Relaxed structures: Fm-3m Pt(111) on P63/mmc NiAs(10-10)

11 cells of Pt(111) on 4 of NiAs(10-10), with [2-31] along [1-210]; the film is strained by +1.5% and −4.0% in the plane and +1.8% along its normal. The learned potential PET-MAD placed the film on the substrate, for up to three pairs of terminations. DFT then relaxed up to 6 Å on each side of the interface, with the rest of the substrate held and the rest of the film rigid, and the same atoms of each slab alone.

The interface (As32Ni32Pt66), relaxed in r2SCAN+rVV10:
130
Lattice="7.1869 0 0 0 9.9983 0 0 0 38.4" pbc="T T F"
As -0.001 1.246 6.946
As 3.593 1.246 6.946
As -0.001 6.245 6.946
As 3.593 6.245 6.946
Ni 1.794 0.036 8.001
Ni 5.387 0.036 8.001
Ni 1.798 2.457 7.998
Ni 5.391 2.457 7.998
Ni 1.794 5.035 8.001
Ni 5.387 5.035 8.001
Ni 1.798 7.456 7.998
Ni 5.391 7.456 7.998
As 3.592 3.748 8.795
As 7.185 3.748 8.795
As 3.592 8.747 8.795
As 7.185 8.747 8.795
As 1.797 1.25 9.989
As 5.39 1.25 9.989
As 1.797 6.249 9.989
As 5.39 6.249 9.989
Ni 0.001 2.506 10.956
Ni 3.595 2.506 10.956
Ni 3.592 4.993 10.957
Ni 7.186 4.993 10.957
Ni 0.001 7.505 10.956
Ni 3.595 7.505 10.956
Ni 3.592 9.992 10.957
Ni 7.186 9.992 10.957
As 1.797 3.749 11.984
As 5.39 3.749 11.984
As 1.797 8.748 11.984
As 5.39 8.748 11.984
As 0 1.25 13.021
As 3.594 1.25 13.021
As 0 6.249 13.021
As 3.594 6.249 13.021
Ni 1.791 2.495 14.048
Ni 5.386 2.495 14.048
Ni 1.791 4.998 14.04
Ni 5.392 4.997 14.046
Ni 1.801 7.505 14.044
Ni 5.393 9.996 14.049
Ni 1.791 0.003 14.071
Ni 5.394 7.501 14.06
As 3.586 3.743 15.061
As 7.184 3.734 15.08
As 0.001 8.75 15.12
As 3.594 8.76 15.096
As 5.371 1.275 16.127
As 1.815 6.229 16.099
As 5.405 6.292 16.132
As 1.765 1.204 16.159
Ni 3.674 0 17.128
Ni 0.005 2.495 17.101
Ni 3.474 2.508 17.082
Ni 3.678 4.994 17.07
Ni 7.145 5.016 17.053
Ni 3.526 7.495 17.105
Ni 0.14 7.498 17.162
Ni 7.061 9.982 17.17
As 5.339 3.57 17.995
As 1.782 4.045 18.052
As 5.395 8.498 18.096
As 1.833 8.916 18.097
Pt 6.65 1.415 19.59
Pt 0.689 5.929 19.601
Pt 4.028 2.293 19.774
Pt 3.347 5.051 19.806
Pt 2.021 0.528 19.932
Pt 5.307 6.835 19.909
Pt 0.076 8.664 19.93
Pt 2.72 7.681 19.965
Pt 4.605 9.696 19.98
Pt 1.399 3.15 20.172
Pt 5.986 4.139 20.159
Pt 2.281 6.163 22.216
Pt 6.889 7.071 22.216
Pt 6.227 9.817 22.233
Pt 3.591 0.754 22.265
Pt 0.98 1.622 22.317
Pt 5.585 2.516 22.262
Pt 2.99 3.445 22.317
Pt 0.33 4.39 22.347
Pt 4.863 5.327 22.283
Pt 4.252 8.02 22.29
Pt 1.642 8.903 22.281
Pt 5.156 1.007 24.525
Pt 1.229 7.372 24.536
Pt 5.804 8.286 24.549
Pt 0.576 0.094 24.556
Pt 2.54 1.922 24.587
Pt 7.109 2.829 24.587
Pt 4.506 3.743 24.563
Pt 1.888 4.658 24.567
Pt 6.451 5.573 24.556
Pt 3.838 6.473 24.557
Pt 3.19 9.198 24.568
Pt 2.101 0.419 26.831
Pt 6.674 1.328 26.831
Pt 4.061 2.237 26.831
Pt 1.447 3.146 26.831
Pt 6.021 4.055 26.831
Pt 3.407 4.964 26.831
Pt 0.794 5.873 26.831
Pt 5.368 6.782 26.831
Pt 2.754 7.691 26.831
Pt 0.141 8.6 26.831
Pt 4.714 9.509 26.831
Pt 3.63 0.722 29.12
Pt 1.017 1.631 29.12
Pt 5.59 2.54 29.12
Pt 2.977 3.449 29.12
Pt 0.363 4.358 29.12
Pt 4.937 5.267 29.12
Pt 2.323 6.176 29.12
Pt 6.897 7.085 29.12
Pt 4.283 7.994 29.12
Pt 1.67 8.902 29.12
Pt 6.243 9.812 29.12
Pt 0.576 0.126 31.45
Pt 5.15 1.035 31.45
Pt 2.536 1.944 31.45
Pt 7.11 2.853 31.45
Pt 4.497 3.762 31.45
Pt 1.883 4.671 31.45
Pt 6.457 5.58 31.45
Pt 3.843 6.489 31.45
Pt 1.23 7.398 31.45
Pt 5.803 8.306 31.45
Pt 3.19 9.216 31.45

The strained slab of Fm-3m Pt(111) alone (Pt66), relaxed in r2SCAN+rVV10:
66
Lattice="7.1869 0 0 0 9.9983 0 0 0 25.6" pbc="T T F"
Pt 2.07 0.37 7.117
Pt 6.643 1.279 7.117
Pt 4.03 2.188 7.117
Pt 1.416 3.097 7.117
Pt 5.99 4.006 7.117
Pt 3.376 4.915 7.117
Pt 0.763 5.824 7.117
Pt 5.336 6.733 7.117
Pt 2.723 7.642 7.117
Pt 0.11 8.551 7.117
Pt 4.683 9.46 7.117
Pt 3.596 0.691 9.419
Pt 0.982 1.599 9.419
Pt 5.556 2.509 9.419
Pt 2.942 3.417 9.419
Pt 0.329 4.326 9.419
Pt 4.903 5.235 9.419
Pt 2.289 6.144 9.419
Pt 6.863 7.053 9.419
Pt 4.249 7.962 9.419
Pt 1.636 8.871 9.419
Pt 6.209 9.78 9.419
Pt 0.553 0.092 11.682
Pt 5.127 1.001 11.682
Pt 2.513 1.91 11.682
Pt 7.087 2.819 11.681
Pt 4.473 3.728 11.682
Pt 1.86 4.637 11.682
Pt 6.433 5.546 11.681
Pt 3.82 6.455 11.682
Pt 1.206 7.364 11.682
Pt 5.78 8.272 11.682
Pt 3.166 9.181 11.681
Pt 2.094 0.398 13.943
Pt 6.667 1.307 13.943
Pt 4.054 2.216 13.943
Pt 1.44 3.125 13.943
Pt 6.014 4.034 13.943
Pt 3.4 4.943 13.943
Pt 0.787 5.851 13.943
Pt 5.36 6.76 13.943
Pt 2.747 7.669 13.943
Pt 0.134 8.578 13.943
Pt 4.707 9.487 13.943
Pt 3.623 0.701 16.232
Pt 1.01 1.609 16.232
Pt 5.583 2.518 16.232
Pt 2.97 3.427 16.232
Pt 0.356 4.336 16.232
Pt 4.93 5.245 16.232
Pt 2.316 6.154 16.232
Pt 6.89 7.063 16.232
Pt 4.276 7.972 16.232
Pt 1.663 8.881 16.232
Pt 6.236 9.79 16.232
Pt 0.569 0.105 18.562
Pt 5.143 1.014 18.562
Pt 2.529 1.923 18.562
Pt 7.103 2.831 18.562
Pt 4.489 3.74 18.562
Pt 1.876 4.649 18.562
Pt 6.45 5.558 18.562
Pt 3.836 6.467 18.562
Pt 1.223 7.376 18.562
Pt 5.796 8.285 18.562
Pt 3.183 9.194 18.562
